Relaxed point defects in PCu3S4 (P-43m)

Each is one defect in a periodic cell, named by the atoms that it adds and removes. Nearby atoms may have rearranged, and its site needn't be the most stable one. Unless it was free, the lattice is the bulk crystal's, which may come from another functional.

Cu in place of one P atom (Cu25P7S32, charge -2, atomic moments summing to 1.7 μB), loosely relaxed in r2SCAN:
64
Lattice="10.3179 0 0 0 10.3179 0 0 0 10.3179" pbc="T T T"
Cu 10.283 0.038 0.035
Cu 2.584 2.585 0.021
P 10.316 5.15 0.001
Cu 7.736 7.734 0.02
P 5.165 10.315 0.002
S 6.374 1.214 1.217
S 3.954 3.947 1.199
S 9.1 3.94 1.212
S 1.215 6.37 1.204
S 6.365 6.368 1.199
S 3.945 9.104 1.206
S 1.314 1.327 1.325
S 8.996 9.003 1.322
Cu 2.588 0.026 2.584
Cu 0.041 2.577 2.586
Cu 5.174 2.581 2.582
Cu 2.586 5.146 2.57
Cu 7.74 5.15 2.577
Cu 5.165 7.734 2.574
Cu 10.303 7.73 2.575
Cu 7.726 10.258 2.585
S 9.095 1.213 3.942
S 1.216 3.937 3.935
S 6.376 3.946 3.94
S 9.119 6.367 3.949
S 1.228 9.092 3.924
S 6.376 9.097 3.943
S 3.951 1.203 3.952
S 3.939 6.375 3.958
Cu 7.733 2.582 5.143
P 10.317 10.316 5.148
Cu 2.581 2.575 5.152
P 0.017 5.155 5.154
P 5.156 5.163 5.16
Cu 2.575 7.746 5.16
Cu 7.748 7.733 5.152
P 5.16 10.303 5.158
S 1.21 1.202 6.37
S 6.366 1.201 6.368
S 9.115 3.948 6.363
S 3.941 3.961 6.374
S 1.194 6.379 6.377
S 6.358 6.376 6.376
S 3.938 9.125 6.382
S 9.115 9.105 6.371
Cu 7.734 0.021 7.732
Cu 5.164 2.572 7.733
Cu 10.292 2.583 7.732
Cu 7.748 5.149 7.729
Cu 2.575 5.16 7.743
Cu 5.158 7.744 7.743
Cu 0.053 7.751 7.76
Cu 2.556 10.265 7.756
S 8.991 1.323 9.004
S 1.272 9.042 9.041
S 3.949 1.202 9.105
S 1.225 3.925 9.093
S 6.378 3.941 9.096
S 3.938 6.379 9.125
S 9.111 6.371 9.106
S 6.391 9.093 9.092
Cu 7.721 2.582 10.263
P 5.162 5.155 10.3
Cu 2.557 7.757 10.265

Cu in place of one P atom (Cu25P7S32, charge -1, atomic moments summing to 0.9 μB), loosely relaxed in r2SCAN:
64
Lattice="10.3179 0 0 0 10.3179 0 0 0 10.3179" pbc="T T T"
Cu 2.58 2.581 0.021
Cu 7.737 7.734 0.022
Cu 10.27 0.047 0.054
S 6.375 1.217 1.218
S 3.949 3.947 1.201
S 9.098 3.939 1.217
S 1.212 6.368 1.192
S 6.367 6.368 1.202
S 3.946 9.104 1.194
S 1.315 1.326 1.324
S 8.99 9.002 1.325
Cu 2.592 0.018 2.576
Cu 0.053 2.586 2.586
Cu 5.173 2.586 2.585
Cu 7.733 5.146 2.583
Cu 2.586 5.151 2.568
Cu 5.164 7.733 2.57
Cu 10.3 7.721 2.57
Cu 7.723 10.26 2.585
S 3.95 1.206 3.949
S 9.101 1.213 3.945
S 1.219 3.94 3.935
S 6.374 3.945 3.94
S 9.113 6.366 3.948
S 1.219 9.096 3.911
S 6.375 9.096 3.939
S 3.94 6.375 3.959
Cu 7.729 2.588 5.14
P 10.313 0.003 5.153
Cu 2.583 2.575 5.152
P 0.021 5.16 5.153
P 5.156 5.161 5.164
Cu 7.744 7.733 5.152
Cu 2.568 7.75 5.15
P 5.156 10.296 5.155
S 1.213 1.203 6.375
S 6.373 1.196 6.366
S 9.122 3.944 6.365
S 3.942 3.956 6.377
S 1.196 6.382 6.378
S 6.362 6.374 6.378
S 3.934 9.121 6.381
S 9.115 9.102 6.376
Cu 7.735 0.024 7.738
Cu 5.172 2.568 7.724
Cu 10.291 2.582 7.738
Cu 7.751 5.144 7.722
Cu 2.577 5.161 7.74
Cu 5.158 7.742 7.74
Cu 0.059 7.76 7.771
Cu 2.552 10.259 7.769
S 8.995 1.321 9.014
S 3.953 1.205 9.105
S 1.233 3.921 9.086
S 6.376 3.943 9.094
S 3.949 6.369 9.127
S 9.113 6.365 9.107
S 1.255 9.061 9.061
S 6.396 9.085 9.089
P 5.174 0.005 10.313
Cu 7.72 2.59 10.255
P 10.311 5.139 10.312
P 5.163 5.153 10.31
Cu 2.553 7.762 10.252

Cu in place of one P atom (Cu25P7S32, charge -3, atomic moments summing to 0.9 μB), loosely relaxed in r2SCAN:
64
Lattice="10.3179 0 0 0 10.3179 0 0 0 10.3179" pbc="T T T"
P 5.159 0.005 -0.001
Cu 10.264 0.015 0.037
Cu 2.578 2.589 0.018
P 0.005 5.147 0
Cu 7.737 7.717 0.015
S 6.376 1.213 1.212
S 3.952 3.944 1.189
S 9.097 3.943 1.218
S 1.211 6.362 1.212
S 6.36 6.363 1.202
S 3.943 9.108 1.207
S 1.308 1.326 1.306
S 8.986 8.965 1.346
Cu 2.57 0.031 2.586
Cu 0.053 2.586 2.579
Cu 5.171 2.573 2.574
Cu 2.592 5.14 2.564
Cu 7.737 5.151 2.58
Cu 5.167 7.737 2.574
Cu 10.304 7.719 2.591
Cu 7.742 10.272 2.578
S 3.951 1.193 3.95
S 9.103 1.214 3.933
S 1.217 3.939 3.937
S 6.373 3.943 3.94
S 1.221 9.089 3.931
S 6.388 9.107 3.931
S 3.94 6.374 3.957
S 9.114 6.362 3.959
Cu 2.583 2.571 5.147
Cu 7.746 2.571 5.137
P 0.007 0.005 5.152
P 0.008 5.157 5.153
P 5.155 5.16 5.162
Cu 2.574 7.742 5.163
Cu 7.744 7.74 5.153
P 5.158 10.287 5.16
S 1.209 1.216 6.368
S 6.369 1.199 6.36
S 9.121 3.948 6.356
S 3.941 3.958 6.375
S 1.187 6.381 6.38
S 6.358 6.375 6.377
S 3.918 9.123 6.4
S 9.115 9.112 6.371
Cu 7.737 0.031 7.735
Cu 5.173 2.569 7.735
Cu 10.297 2.595 7.727
Cu 7.755 5.141 7.727
Cu 2.579 5.17 7.739
Cu 5.159 7.748 7.748
Cu 0.045 7.751 7.758
Cu 2.552 10.276 7.756
S 9.007 1.344 8.994
S 1.283 9.033 9.034
S 3.944 1.214 9.102
S 1.226 3.943 9.083
S 6.383 3.94 9.101
S 3.931 6.389 9.129
S 9.109 6.363 9.105
S 6.392 9.1 9.102
Cu 7.736 2.589 10.269
P 5.162 5.159 10.301
Cu 2.554 7.751 10.275
